Relaxed structures from a DFT study of these cases:
- diethylzinc adsorbed on a full inhibitor layer of aniline (bound by aniline → C6H6N* + ½ H2; 2.6 per nm²) on bare Mo(110)
- the reaction [C6H5N]H* + ZnEt2 → [C6H5N]ZnEt* + C2H6 (ZnEt2 = diethylzinc) at a full inhibitor layer of aniline (bound by aniline → C6H6N* + ½ H2; 2.6 per nm²) on bare Mo(110)
- the reaction ZnEt2 → C4H9Zn* + H* (by C-H scission; ZnEt2 = diethylzinc) at a full inhibitor layer of aniline (bound by aniline → C6H6N* + ½ H2; 2.6 per nm²) on bare Mo(110)
- diethylzinc adsorbed on a full inhibitor layer of aniline (bound by aniline → C6H6N* + ½ H2; 2.6 per nm²), less one molecule per cell, on bare Mo(110)
- the reaction ZnEt2 → ZnEt* + Et* (ZnEt2 = diethylzinc) at a full inhibitor layer of aniline (bound by aniline → C6H6N* + ½ H2; 2.6 per nm²), less one molecule per cell, on bare Mo(110)

They can include metastable forms and reference structures, such as a clean host or a free molecule. Learned potentials proposed many of the starting structures, and made any amorphous part.

A slab (C28H34Mo88N4Zn), relaxed in r2SCAN+rVV10 with the first 44 atoms held:
155
Lattice="12.9631 0 0 -6.1003 11.8623 0 0 0 25" pbc="T T F"
Mo 6.482 0 6
Mo 9.15 0.539 6
Mo 11.819 1.078 6
Mo 1.525 1.618 6
Mo 4.194 2.157 6
Mo 6.863 2.696 6
Mo 9.532 3.235 6
Mo -0.762 3.774 6
Mo 1.906 4.314 6
Mo 4.575 4.853 6
Mo 7.244 5.392 6
Mo -3.05 5.931 6
Mo -0.381 6.47 6
Mo 2.288 7.01 6
Mo 4.957 7.549 6
Mo 7.625 8.088 6
Mo -2.669 8.627 6
Mo 0 9.166 6
Mo 2.669 9.706 6
Mo 5.338 10.245 6
Mo -4.957 10.784 6
Mo -2.288 11.323 6
Mo 0 0 8.223
Mo 2.669 0.539 8.223
Mo 5.338 1.078 8.223
Mo 8.007 1.618 8.223
Mo 10.676 2.157 8.223
Mo 0.381 2.696 8.223
Mo 3.05 3.235 8.223
Mo 5.719 3.774 8.223
Mo 8.388 4.314 8.223
Mo -1.906 4.853 8.223
Mo 0.763 5.392 8.223
Mo 3.431 5.931 8.223
Mo 6.1 6.47 8.223
Mo 8.769 7.01 8.223
Mo -1.525 7.549 8.223
Mo 1.144 8.088 8.223
Mo 3.813 8.627 8.223
Mo 6.482 9.166 8.223
Mo -3.813 9.706 8.223
Mo -1.144 10.245 8.223
Mo 1.525 10.784 8.223
Mo 4.194 11.323 8.223
Mo 11.823 1.064 10.438
Mo 1.515 1.6 10.379
Mo 6.867 2.681 10.438
Mo 9.537 3.232 10.435
Mo 4.588 4.856 10.429
Mo 2.289 6.995 10.439
Mo 4.947 7.529 10.379
Mo -2.665 8.613 10.441
Mo 0.004 9.163 10.44
Mo -4.944 10.787 10.432
Mo 6.475 0.043 10.463
Mo 9.173 0.537 10.513
Mo 4.187 2.157 10.476
Mo -0.79 3.799 10.457
Mo 1.915 4.309 10.472
Mo 7.233 5.409 10.456
Mo -3.057 5.975 10.463
Mo -0.358 6.47 10.517
Mo 7.618 8.088 10.477
Mo 2.64 9.73 10.457
Mo 5.347 10.24 10.473
Mo -2.3 11.34 10.457
Mo 0.496 2.659 12.549
Mo 8.46 4.296 12.531
Mo 3.929 8.586 12.545
Mo -1.072 10.227 12.535
Mo 2.711 0.551 12.608
Mo 3.035 3.253 12.572
Mo 5.646 3.764 12.632
Mo -1.86 4.832 12.601
Mo 3.437 5.918 12.64
Mo 6.142 6.478 12.609
Mo 6.462 9.184 12.576
Mo -3.891 9.697 12.633
Mo 1.574 10.762 12.604
Mo -6.095 11.854 12.644
Mo 7.988 1.693 12.738
Mo 10.751 2.136 12.699
Mo -1.549 7.629 12.745
Mo 1.223 8.067 12.711
Mo 5.334 1.029 12.791
Mo 0.705 5.443 12.757
Mo 8.762 6.962 12.797
Mo 4.138 11.371 12.755
N 7.356 5.892 14.343
N -2.173 11.821 14.336
N -0.714 4.614 14.393
N 2.729 10.538 14.393
C 7.083 4.47 14.482
C -2.454 10.401 14.484
C -0.652 3.188 14.567
C 2.794 9.111 14.564
C 0.777 1.155 14.729
C 0.665 2.61 14.725
C 8.176 3.527 14.691
C 4.212 7.075 14.719
C 4.115 8.531 14.711
C -1.366 9.453 14.692
C 11.275 0.932 14.775
C 6.582 1.628 14.837
C 11.136 2.378 14.832
C 5.492 2.595 14.806
C 5.752 4.01 14.798
C 1.747 6.864 14.797
C -2.974 7.564 14.845
C -4.06 8.537 14.814
C -3.788 9.951 14.8
C 12.592 0.311 14.867
C 7.935 2.122 14.934
C 3.062 6.238 14.863
C -1.616 8.05 14.939
C 1.619 8.309 14.853
H 1.734 0.768 15.063
H 9.101 3.961 15.054
H 5.163 6.684 15.065
H -0.439 9.882 15.055
H 3.961 0.422 15.246
H 10.472 0.365 15.24
H 4.542 2.309 15.244
H 1.452 3.22 15.164
H -0.936 5.132 15.243
H 7.947 8.259 15.248
H 4.886 9.122 15.201
H -4.497 10.63 15.246
H 2.515 11.05 15.249
H 6.391 0.669 15.309
H 5.044 4.679 15.262
H 0.945 6.299 15.266
H 7.374 6.355 15.255
H -3.167 6.606 15.319
H 10.335 2.807 15.416
H 3.149 5.306 15.413
H 0.82 8.75 15.432
H 6.574 11.241 15.417
H 8.641 1.574 15.548
H -0.913 7.5 15.555
H 2.992 2.228 16.492
H -1.418 4.089 17.161
H -3.154 11.607 17.176
H 11.36 1.556 17.45
C 2.764 1.908 17.516
H 4.47 0.525 17.606
Zn 0.838 2.017 17.726
C 3.388 0.535 17.792
C -1.577 3.613 18.132
C -1.04 2.177 18.154
H 3.233 2.659 18.162
H 10.31 3.654 18.334
H 3.247 0.233 18.832
H -1.087 4.243 18.879
H 11.757 1.737 19.144

A slab (C28H34Mo88N4Zn), relaxed in r2SCAN+rVV10 with the first 44 atoms held:
155
Lattice="12.9631 0 0 -6.1003 11.8623 0 0 0 25" pbc="T T F"
Mo 6.482 0 6
Mo 9.15 0.539 6
Mo 11.819 1.078 6
Mo 1.525 1.618 6
Mo 4.194 2.157 6
Mo 6.863 2.696 6
Mo 9.532 3.235 6
Mo -0.762 3.774 6
Mo 1.906 4.314 6
Mo 4.575 4.853 6
Mo 7.244 5.392 6
Mo -3.05 5.931 6
Mo -0.381 6.47 6
Mo 2.288 7.01 6
Mo 4.957 7.549 6
Mo 7.625 8.088 6
Mo -2.669 8.627 6
Mo 0 9.166 6
Mo 2.669 9.706 6
Mo 5.338 10.245 6
Mo -4.957 10.784 6
Mo -2.288 11.323 6
Mo 0 0 8.223
Mo 2.669 0.539 8.223
Mo 5.338 1.078 8.223
Mo 8.007 1.618 8.223
Mo 10.676 2.157 8.223
Mo 0.381 2.696 8.223
Mo 3.05 3.235 8.223
Mo 5.719 3.774 8.223
Mo 8.388 4.314 8.223
Mo -1.906 4.853 8.223
Mo 0.763 5.392 8.223
Mo 3.431 5.931 8.223
Mo 6.1 6.47 8.223
Mo 8.769 7.01 8.223
Mo -1.525 7.549 8.223
Mo 1.144 8.088 8.223
Mo 3.813 8.627 8.223
Mo 6.482 9.166 8.223
Mo -3.813 9.706 8.223
Mo -1.144 10.245 8.223
Mo 1.525 10.784 8.223
Mo 4.194 11.323 8.223
Mo 11.822 1.064 10.44
Mo 1.515 1.599 10.379
Mo 6.867 2.681 10.439
Mo 9.537 3.233 10.435
Mo 4.588 4.856 10.43
Mo 2.289 6.995 10.44
Mo 4.947 7.529 10.378
Mo -2.666 8.613 10.441
Mo 0.004 9.164 10.439
Mo -4.945 10.788 10.432
Mo 6.474 0.043 10.464
Mo 9.173 0.537 10.514
Mo 4.187 2.156 10.476
Mo -0.79 3.8 10.457
Mo 1.916 4.31 10.471
Mo 7.232 5.409 10.457
Mo -3.058 5.974 10.463
Mo -0.358 6.47 10.516
Mo 7.618 8.087 10.477
Mo 2.64 9.73 10.457
Mo 5.348 10.241 10.473
Mo -2.3 11.34 10.458
Mo 0.496 2.659 12.545
Mo 8.462 4.294 12.532
Mo 3.928 8.587 12.543
Mo -1.071 10.226 12.535
Mo 2.711 0.551 12.609
Mo 3.032 3.252 12.573
Mo 5.644 3.763 12.631
Mo -1.86 4.834 12.602
Mo 3.437 5.92 12.642
Mo 6.141 6.479 12.608
Mo 6.46 9.183 12.575
Mo -3.892 9.696 12.632
Mo 1.574 10.763 12.605
Mo -6.094 11.855 12.646
Mo 7.986 1.695 12.737
Mo 10.751 2.136 12.701
Mo -1.55 7.629 12.744
Mo 1.222 8.067 12.712
Mo 5.333 1.03 12.792
Mo 0.706 5.444 12.757
Mo 8.761 6.962 12.796
Mo 4.139 11.373 12.756
N 7.355 5.891 14.341
N -2.176 11.82 14.336
N -0.71 4.611 14.391
N 2.729 10.538 14.393
C 7.082 4.47 14.482
C -2.456 10.401 14.485
C -0.65 3.185 14.562
C 2.793 9.111 14.561
C 0.771 1.148 14.739
C 0.668 2.604 14.72
C 8.174 3.527 14.692
C 4.21 7.075 14.725
C 4.114 8.531 14.708
C -1.368 9.453 14.693
C 11.27 0.932 14.777
C 6.579 1.629 14.839
C 11.136 2.379 14.834
C 5.49 2.595 14.807
C 5.751 4.011 14.797
C 1.745 6.865 14.797
C -2.974 7.563 14.846
C -4.06 8.535 14.814
C -3.79 9.949 14.798
C 12.586 0.31 14.876
C 7.933 2.122 14.935
C 3.06 6.24 14.867
C -1.616 8.05 14.94
C 1.617 8.311 14.853
H 1.727 0.758 15.075
H 9.101 3.961 15.052
H 5.16 6.683 15.072
H -0.439 9.882 15.052
H 3.955 0.423 15.246
H 10.466 0.368 15.243
H 4.54 2.311 15.244
H 1.452 3.211 15.167
H -0.927 5.128 15.244
H 7.946 8.256 15.246
H 4.885 9.122 15.2
H -4.5 10.627 15.243
H 6.387 0.669 15.31
H 5.042 4.682 15.257
H 0.944 6.301 15.267
H 7.376 6.355 15.253
H -3.167 6.605 15.318
H 2.515 11.049 15.251
H 10.34 2.812 15.422
H 3.146 5.304 15.411
H 0.821 8.751 15.437
H 6.565 11.233 15.414
H 8.64 1.574 15.547
H -0.912 7.499 15.553
H 2.99 2.17 16.505
H -1.378 4.107 17.146
H -3.2 11.549 17.173
H 11.34 1.583 17.461
C 2.754 1.85 17.527
H 4.433 0.434 17.625
Zn 0.83 1.995 17.732
C 3.349 0.464 17.8
C -1.547 3.645 18.123
C -1.045 2.197 18.158
H 3.235 2.59 18.178
H 10.341 3.716 18.326
H 3.191 0.157 18.836
H -1.04 4.271 18.862
H 11.743 1.772 19.153

A slab (C28H34Mo88N4Zn), relaxed in r2SCAN+rVV10 with the first 44 atoms held:
155
Lattice="12.9631 0 0 -6.1003 11.8623 0 0 0 25" pbc="T T F"
Mo 6.482 0 6
Mo 9.15 0.539 6
Mo 11.819 1.078 6
Mo 1.525 1.618 6
Mo 4.194 2.157 6
Mo 6.863 2.696 6
Mo 9.532 3.235 6
Mo -0.762 3.774 6
Mo 1.906 4.314 6
Mo 4.575 4.853 6
Mo 7.244 5.392 6
Mo -3.05 5.931 6
Mo -0.381 6.47 6
Mo 2.288 7.01 6
Mo 4.957 7.549 6
Mo 7.625 8.088 6
Mo -2.669 8.627 6
Mo 0 9.166 6
Mo 2.669 9.706 6
Mo 5.338 10.245 6
Mo -4.957 10.784 6
Mo -2.288 11.323 6
Mo 0 0 8.223
Mo 2.669 0.539 8.223
Mo 5.338 1.078 8.223
Mo 8.007 1.618 8.223
Mo 10.676 2.157 8.223
Mo 0.381 2.696 8.223
Mo 3.05 3.235 8.223
Mo 5.719 3.774 8.223
Mo 8.388 4.314 8.223
Mo -1.906 4.853 8.223
Mo 0.763 5.392 8.223
Mo 3.431 5.931 8.223
Mo 6.1 6.47 8.223
Mo 8.769 7.01 8.223
Mo -1.525 7.549 8.223
Mo 1.144 8.088 8.223
Mo 3.813 8.627 8.223
Mo 6.482 9.166 8.223
Mo -3.813 9.706 8.223
Mo -1.144 10.245 8.223
Mo 1.525 10.784 8.223
Mo 4.194 11.323 8.223
Mo 6.459 0.009 10.446
Mo 9.146 0.508 10.445
Mo 1.526 1.607 10.42
Mo 6.873 2.677 10.431
Mo 9.547 3.208 10.412
Mo -0.773 3.803 10.438
Mo 4.584 4.858 10.445
Mo 2.3 7.009 10.425
Mo 4.946 7.541 10.4
Mo -2.672 8.615 10.44
Mo 0.009 9.159 10.449
Mo -4.941 10.806 10.447
Mo 11.819 1.064 10.477
Mo 4.208 2.158 10.498
Mo 1.926 4.338 10.454
Mo 7.22 5.395 10.47
Mo 9.883 5.942 10.459
Mo -0.384 6.476 10.479
Mo 7.618 8.077 10.461
Mo 2.649 9.725 10.454
Mo 5.356 10.253 10.51
Mo -2.284 11.319 10.457
Mo 0.37 2.75 12.464
Mo 7.995 1.579 12.616
Mo 10.671 2.09 12.571
Mo 3.045 3.237 12.646
Mo 8.502 4.225 12.589
Mo -1.868 4.82 12.604
Mo 6.102 6.496 12.604
Mo 6.456 9.233 12.608
Mo -3.896 9.679 12.609
Mo -1.149 10.297 12.575
Mo 5.358 1.097 12.66
Mo 5.727 3.743 12.692
Mo 0.681 5.47 12.671
Mo 3.437 5.957 12.658
Mo -1.573 7.582 12.698
Mo 1.191 8.032 12.652
Mo 3.899 8.604 12.663
Mo 1.566 10.747 12.7
Mo 4.191 11.339 12.683
Mo 2.643 0.641 12.784
Mo 8.697 6.996 12.767
Mo 0.066 0.035 12.881
N -0.594 4.608 14.331
N 7.254 6.12 14.346
N -2.004 11.586 14.257
C -0.642 2.11 14.507
C 7.199 4.697 14.518
C -2.39 10.212 14.506
C 2.276 2.121 14.647
C 1.498 3.343 14.577
C 0.063 3.357 14.567
C 2.353 8.972 14.613
N 1.911 10.316 14.615
C 1.493 0.858 14.749
C 1.771 6.572 14.714
C -4.044 8.41 14.731
C -1.337 9.23 14.685
H 11.251 2.181 14.761
C 5.987 2.558 14.799
C 8.469 2.6 14.837
C 5.96 4.007 14.836
C 8.472 4.041 14.766
C 3.159 6.175 14.845
C 4.125 7.224 14.758
C -3.005 7.408 14.792
C 1.375 7.951 14.822
C 3.753 8.625 14.808
C -3.743 9.809 14.761
C 0.046 0.884 14.942
C 7.263 1.853 14.866
H 1.983 4.245 14.908
C -1.644 7.845 14.905
H -0.372 9.62 14.983
Zn 5.644 10.716 15.046
H 4.495 0.156 15.094
H 1.05 5.89 15.145
H 5.123 7.008 15.122
H 7.947 8.19 15.137
H -0.752 5.147 15.183
H -3.24 6.456 15.25
H 7.163 6.622 15.23
H -4.482 10.43 15.226
H 9.431 0.251 15.33
H 7.282 0.879 15.341
H 5.142 2.075 15.282
H 9.34 2.125 15.265
H 3.134 2.157 15.319
H 9.245 4.584 15.299
H 1.977 0.173 15.43
H 5.169 4.534 15.354
H 3.41 5.291 15.422
H 0.523 8.202 15.424
H -0.962 7.223 15.468
H 4.319 9.245 15.485
H 1.904 10.79 15.509
H 12.69 0.493 15.907
C 4.118 11.782 16
H 10.729 0.83 16.335
H 7.051 8.835 16.485
C 6.401 9.691 16.667
H 3.114 10.107 17.037
H 5.5 9.27 17.127
C 3.517 11.106 17.234
H -4.922 10.987 17.329
C 7.078 10.61 17.686
H 2.701 11.699 17.671
H 6.464 11.484 17.922
H 4.262 10.976 18.02
H 7.278 10.101 18.637

A slab (C28H34Mo88N4Zn), relaxed in r2SCAN+rVV10 with the first 44 atoms held:
155
Lattice="12.9631 0 0 -6.1003 11.8623 0 0 0 25" pbc="T T F"
Mo 6.482 0 6
Mo 9.15 0.539 6
Mo 11.819 1.078 6
Mo 1.525 1.618 6
Mo 4.194 2.157 6
Mo 6.863 2.696 6
Mo 9.532 3.235 6
Mo -0.762 3.774 6
Mo 1.906 4.314 6
Mo 4.575 4.853 6
Mo 7.244 5.392 6
Mo -3.05 5.931 6
Mo -0.381 6.47 6
Mo 2.288 7.01 6
Mo 4.957 7.549 6
Mo 7.625 8.088 6
Mo -2.669 8.627 6
Mo 0 9.166 6
Mo 2.669 9.706 6
Mo 5.338 10.245 6
Mo -4.957 10.784 6
Mo -2.288 11.323 6
Mo 0 0 8.223
Mo 2.669 0.539 8.223
Mo 5.338 1.078 8.223
Mo 8.007 1.618 8.223
Mo 10.676 2.157 8.223
Mo 0.381 2.696 8.223
Mo 3.05 3.235 8.223
Mo 5.719 3.774 8.223
Mo 8.388 4.314 8.223
Mo -1.906 4.853 8.223
Mo 0.763 5.392 8.223
Mo 3.431 5.931 8.223
Mo 6.1 6.47 8.223
Mo 8.769 7.01 8.223
Mo -1.525 7.549 8.223
Mo 1.144 8.088 8.223
Mo 3.813 8.627 8.223
Mo 6.482 9.166 8.223
Mo -3.813 9.706 8.223
Mo -1.144 10.245 8.223
Mo 1.525 10.784 8.223
Mo 4.194 11.323 8.223
Mo 1.523 1.595 10.416
Mo 6.864 2.682 10.427
Mo 9.536 3.216 10.423
Mo -0.77 3.799 10.425
Mo 1.927 4.332 10.447
Mo 4.584 4.852 10.439
Mo 9.901 5.951 10.447
Mo 2.299 7.002 10.416
Mo 4.95 7.54 10.393
Mo -2.673 8.607 10.442
Mo 0 9.155 10.437
Mo 2.67 9.737 10.448
Mo 6.46 0.036 10.452
Mo 9.149 0.517 10.474
Mo 11.813 1.041 10.471
Mo 4.191 2.147 10.499
Mo 7.228 5.405 10.463
Mo -0.376 6.476 10.487
Mo 7.625 8.071 10.468
Mo 5.357 10.257 10.529
Mo -4.941 10.799 10.46
Mo -2.287 11.319 10.464
Mo 10.72 2.083 12.528
Mo 0.384 2.745 12.456
Mo 8.481 4.263 12.537
Mo 3.045 3.214 12.638
Mo 5.691 3.744 12.643
Mo -1.873 4.802 12.583
Mo 3.447 5.922 12.623
Mo 6.113 6.513 12.617
Mo 3.877 8.603 12.609
Mo 6.429 9.265 12.623
Mo -3.899 9.662 12.631
Mo -1.149 10.257 12.572
Mo 1.554 10.723 12.58
Mo 5.37 1.046 12.713
Mo 7.999 1.617 12.711
Mo 0.685 5.466 12.662
Mo -1.557 7.582 12.694
Mo 1.205 8.026 12.677
Mo 2.645 0.607 12.795
Mo 8.73 6.952 12.764
Mo 0.049 0.026 12.888
Mo 3.996 11.271 13.475
H 9.57 1.166 13.666
N -0.604 4.621 14.32
N 7.36 5.932 14.316
N -2.035 11.586 14.283
C -0.666 2.125 14.465
C 7.145 4.51 14.47
C -2.379 10.191 14.511
N 2.265 10.324 14.482
C 2.238 2.106 14.637
C 1.472 3.338 14.566
C 0.042 3.366 14.555
C 4.201 7.101 14.632
C 2.518 8.925 14.552
C 1.451 0.848 14.74
H 11.218 2.23 14.687
C 8.268 3.619 14.747
C 1.785 6.602 14.742
C -1.31 9.229 14.685
C 5.606 2.59 14.789
C 5.822 4.016 14.792
C 3.157 6.127 14.805
C -2.943 7.373 14.816
C 1.465 8.003 14.843
C -4.006 8.352 14.768
C 3.911 8.527 14.755
C -3.721 9.76 14.786
C 0.008 0.891 14.923
C 6.733 1.677 14.886
H 1.965 4.24 14.881
C -1.588 7.837 14.907
C 8.032 2.231 15.001
H 5.189 6.822 14.995
H -0.353 9.633 14.988
H 9.197 4.047 15.115
Zn 6.015 10.539 15.089
H 4.348 0.184 15.152
H 4.684 2.269 15.25
H -0.749 5.165 15.17
H 1.049 5.952 15.199
H 7.374 6.405 15.223
H 7.992 8.111 15.191
H 6.569 0.7 15.329
H 5.12 4.669 15.287
H -3.151 6.403 15.252
H -4.439 10.38 15.289
H 1.892 10.735 15.33
H 1.921 0.16 15.43
H 3.054 2.134 15.358
H 3.371 5.251 15.41
H 8.798 1.657 15.5
H -0.875 7.233 15.452
H 0.654 8.318 15.478
H 4.473 9.07 15.502
C 4.187 11.69 15.472
H 10.759 0.787 15.704
H 12.635 0.531 15.899
H 7.198 8.917 16.793
H 3.235 10.199 16.798
C 3.512 11.256 16.759
C 6.525 9.774 16.878
H 2.6 11.839 16.967
H 5.598 9.378 17.31
H -4.872 11.174 17.497
H 4.17 11.439 17.615
C 7.133 10.785 17.853
H 6.48 11.65 18.009
H 7.318 10.348 18.842

A slab (C28H34Mo88N4Zn), relaxed in r2SCAN+rVV10 with the first 44 atoms held:
155
Lattice="12.9631 0 0 -6.1003 11.8623 0 0 0 25" pbc="T T F"
Mo 6.482 0 6
Mo 9.15 0.539 6
Mo 11.819 1.078 6
Mo 1.525 1.618 6
Mo 4.194 2.157 6
Mo 6.863 2.696 6
Mo 9.532 3.235 6
Mo -0.762 3.774 6
Mo 1.906 4.314 6
Mo 4.575 4.853 6
Mo 7.244 5.392 6
Mo -3.05 5.931 6
Mo -0.381 6.47 6
Mo 2.288 7.01 6
Mo 4.957 7.549 6
Mo 7.625 8.088 6
Mo -2.669 8.627 6
Mo 0 9.166 6
Mo 2.669 9.706 6
Mo 5.338 10.245 6
Mo -4.957 10.784 6
Mo -2.288 11.323 6
Mo 0 0 8.223
Mo 2.669 0.539 8.223
Mo 5.338 1.078 8.223
Mo 8.007 1.618 8.223
Mo 10.676 2.157 8.223
Mo 0.381 2.696 8.223
Mo 3.05 3.235 8.223
Mo 5.719 3.774 8.223
Mo 8.388 4.314 8.223
Mo -1.906 4.853 8.223
Mo 0.763 5.392 8.223
Mo 3.431 5.931 8.223
Mo 6.1 6.47 8.223
Mo 8.769 7.01 8.223
Mo -1.525 7.549 8.223
Mo 1.144 8.088 8.223
Mo 3.813 8.627 8.223
Mo 6.482 9.166 8.223
Mo -3.813 9.706 8.223
Mo -1.144 10.245 8.223
Mo 1.525 10.784 8.223
Mo 4.194 11.323 8.223
Mo 6.458 0.024 10.434
Mo 1.528 1.602 10.418
Mo 6.874 2.685 10.428
Mo 9.541 3.209 10.419
Mo -0.771 3.8 10.43
Mo 1.929 4.337 10.445
Mo 4.586 4.856 10.439
Mo 2.298 7.002 10.416
Mo 4.95 7.542 10.392
Mo -2.676 8.611 10.445
Mo -0.002 9.15 10.435
Mo 2.668 9.734 10.444
Mo 9.157 0.508 10.463
Mo 11.816 1.045 10.48
Mo 4.204 2.156 10.498
Mo 7.224 5.402 10.472
Mo 9.89 5.937 10.466
Mo -0.383 6.476 10.488
Mo 7.626 8.075 10.469
Mo 5.358 10.26 10.533
Mo -4.943 10.802 10.459
Mo -2.287 11.314 10.457
Mo 10.718 2.087 12.538
Mo 0.392 2.753 12.458
Mo 3.056 3.235 12.638
Mo 8.506 4.225 12.596
Mo -1.87 4.808 12.603
Mo 3.447 5.924 12.627
Mo 6.096 6.516 12.595
Mo 3.871 8.607 12.61
Mo 6.424 9.285 12.621
Mo -3.902 9.684 12.636
Mo -1.151 10.275 12.574
Mo 1.548 10.726 12.579
Mo 5.355 1.077 12.653
Mo 7.99 1.567 12.657
Mo 5.743 3.734 12.68
Mo 0.682 5.474 12.666
Mo -1.569 7.582 12.697
Mo 1.201 8.025 12.675
Mo 2.653 0.626 12.791
Mo 8.705 6.999 12.777
Mo 0.065 0.047 12.897
Mo 3.998 11.267 13.475
H 9.547 1.144 13.65
N -0.582 4.617 14.327
N 7.28 6.112 14.326
N -1.992 11.593 14.26
C -0.624 2.121 14.481
C 7.18 4.691 14.501
C 2.509 8.935 14.549
C -2.358 10.214 14.516
N 2.259 10.334 14.482
C 2.291 2.134 14.644
C 0.078 3.368 14.557
C 1.509 3.355 14.566
H 11.266 2.224 14.712
C 1.778 6.611 14.748
C 4.189 7.116 14.651
C -1.301 9.242 14.692
C 1.511 0.874 14.763
C 5.902 2.591 14.797
C 5.917 4.041 14.82
C 8.424 3.999 14.815
C 3.151 6.142 14.813
C -2.955 7.408 14.815
C 1.457 8.012 14.844
C -4.005 8.401 14.766
C 3.901 8.54 14.758
C -3.706 9.804 14.784
C 0.065 0.898 14.945
H 1.987 4.265 14.879
C -1.594 7.854 14.909
C 7.16 1.866 14.955
C 8.358 2.587 15.025
H 5.171 6.833 15.015
H -0.338 9.636 14.984
H 4.481 0.18 15.099
Zn 6.031 10.554 15.088
H -0.735 5.155 15.18
H 1.042 5.962 15.204
H 7.198 6.615 15.212
H 7.998 8.178 15.206
H 5.03 2.139 15.259
H 3.145 2.179 15.321
H 5.138 4.594 15.327
H 9.221 4.554 15.299
H -3.177 6.448 15.264
H -4.413 10.427 15.298
H 1.893 10.745 15.333
H 1.994 0.191 15.448
H 7.133 0.866 15.373
H 9.224 2.087 15.436
H 3.373 5.259 15.405
H -0.888 7.236 15.449
H 0.649 8.324 15.485
H 4.462 9.093 15.498
C 4.198 11.705 15.463
H 10.792 0.794 15.684
H -0.271 0.534 15.92
H 7.166 8.903 16.801
H 3.212 10.255 16.807
C 3.52 11.303 16.756
C 6.513 9.776 16.881
H 8.73 0.057 16.958
H 5.575 9.402 17.308
H -4.858 11.145 17.507
H 4.187 11.474 17.607
C 7.139 10.772 17.86
H 6.501 11.648 18.018
H 7.315 10.329 18.847

A slab (C28H34Mo88N4Zn), relaxed in r2SCAN+rVV10 with the first 44 atoms held:
155
Lattice="12.9631 0 0 -6.1003 11.8623 0 0 0 25" pbc="T T F"
Mo 6.482 0 6
Mo 9.15 0.539 6
Mo 11.819 1.078 6
Mo 1.525 1.618 6
Mo 4.194 2.157 6
Mo 6.863 2.696 6
Mo 9.532 3.235 6
Mo -0.762 3.774 6
Mo 1.906 4.314 6
Mo 4.575 4.853 6
Mo 7.244 5.392 6
Mo -3.05 5.931 6
Mo -0.381 6.47 6
Mo 2.288 7.01 6
Mo 4.957 7.549 6
Mo 7.625 8.088 6
Mo -2.669 8.627 6
Mo 0 9.166 6
Mo 2.669 9.706 6
Mo 5.338 10.245 6
Mo -4.957 10.784 6
Mo -2.288 11.323 6
Mo 0 0 8.223
Mo 2.669 0.539 8.223
Mo 5.338 1.078 8.223
Mo 8.007 1.618 8.223
Mo 10.676 2.157 8.223
Mo 0.381 2.696 8.223
Mo 3.05 3.235 8.223
Mo 5.719 3.774 8.223
Mo 8.388 4.314 8.223
Mo -1.906 4.853 8.223
Mo 0.763 5.392 8.223
Mo 3.431 5.931 8.223
Mo 6.1 6.47 8.223
Mo 8.769 7.01 8.223
Mo -1.525 7.549 8.223
Mo 1.144 8.088 8.223
Mo 3.813 8.627 8.223
Mo 6.482 9.166 8.223
Mo -3.813 9.706 8.223
Mo -1.144 10.245 8.223
Mo 1.525 10.784 8.223
Mo 4.194 11.323 8.223
Mo 11.822 1.063 10.439
Mo 1.515 1.598 10.379
Mo 6.864 2.681 10.438
Mo 9.536 3.231 10.437
Mo 4.587 4.855 10.428
Mo 2.287 6.994 10.434
Mo 4.948 7.53 10.376
Mo -2.664 8.613 10.442
Mo 0.006 9.166 10.444
Mo -4.943 10.787 10.431
Mo 6.475 0.042 10.469
Mo 9.172 0.537 10.518
Mo 4.186 2.155 10.477
Mo -0.792 3.797 10.458
Mo 1.913 4.307 10.471
Mo 7.233 5.411 10.453
Mo -3.056 5.976 10.463
Mo -0.36 6.468 10.514
Mo 7.619 8.089 10.477
Mo 2.639 9.735 10.457
Mo 5.349 10.244 10.47
Mo -2.299 11.339 10.457
Mo 0.497 2.654 12.549
Mo 8.461 4.297 12.526
Mo 3.924 8.587 12.522
Mo -1.068 10.225 12.538
Mo 2.714 0.546 12.61
Mo 3.033 3.248 12.573
Mo 5.642 3.776 12.628
Mo -1.86 4.834 12.604
Mo 3.437 5.914 12.631
Mo 6.139 6.483 12.604
Mo 6.459 9.189 12.575
Mo -3.891 9.699 12.636
Mo 1.586 10.763 12.637
Mo -6.095 11.852 12.641
Mo 7.98 1.693 12.744
Mo 10.752 2.136 12.712
Mo -1.55 7.626 12.746
Mo 1.223 8.06 12.702
Mo 5.336 1.028 12.792
Mo 0.704 5.438 12.752
Mo 8.759 6.965 12.798
Mo 4.139 11.375 12.757
N 7.357 5.918 14.34
N -2.171 11.823 14.346
N -0.708 4.611 14.393
N 2.719 10.519 14.436
C 7.076 4.5 14.48
C 2.8 9.096 14.549
C -2.45 10.401 14.486
C -0.645 3.186 14.566
C 0.769 1.149 14.727
C 0.673 2.603 14.716
C 8.162 3.551 14.681
C 4.227 7.063 14.695
C 4.125 8.518 14.679
C -1.363 9.45 14.694
C 11.267 0.942 14.792
C 6.538 1.669 14.812
C 5.458 2.649 14.811
C 5.742 4.055 14.799
C 1.765 6.836 14.779
C -2.975 7.564 14.844
C 1.632 8.28 14.839
C -4.059 8.539 14.815
C -3.784 9.953 14.803
C 12.581 0.313 14.864
C 7.908 2.143 14.913
C 11.14 2.387 14.852
C 3.083 6.221 14.853
C -1.615 8.046 14.939
H 5.182 6.682 15.044
H 1.72 0.756 15.073
H 9.089 3.975 15.053
H -0.438 9.875 15.069
H 10.458 0.373 15.245
H 4.502 2.368 15.244
H 1.447 3.194 15.203
H 5.037 4.739 15.242
H -0.921 5.127 15.247
H 0.965 6.267 15.247
H 4.895 9.11 15.169
H 3.95 0.424 15.258
H 6.323 0.726 15.311
H 7.36 6.384 15.251
H -3.171 6.606 15.317
H 7.948 8.264 15.251
H -4.489 10.632 15.258
H 10.341 2.829 15.431
H 3.173 5.291 15.404
H 0.823 8.716 15.412
H 6.564 11.242 15.412
H 8.595 1.622 15.579
H -0.915 7.495 15.558
Zn 2.019 11.179 16.024
H 4.661 10.511 16.906
H 4.479 8.042 17.517
H 7.114 1.902 17.579
H 0.146 11.391 17.642
H 2.927 8.843 17.666
C 1.22 11.596 17.728
C 4.633 10.168 17.945
C 3.943 8.816 18.068
C 7.546 1.154 18.248
H 8.61 1.387 18.346
H 5.667 10.124 18.296
H 1.608 10.862 18.442
H 4.122 10.937 18.528
H 3.877 8.501 19.111
H 7.091 1.294 19.233
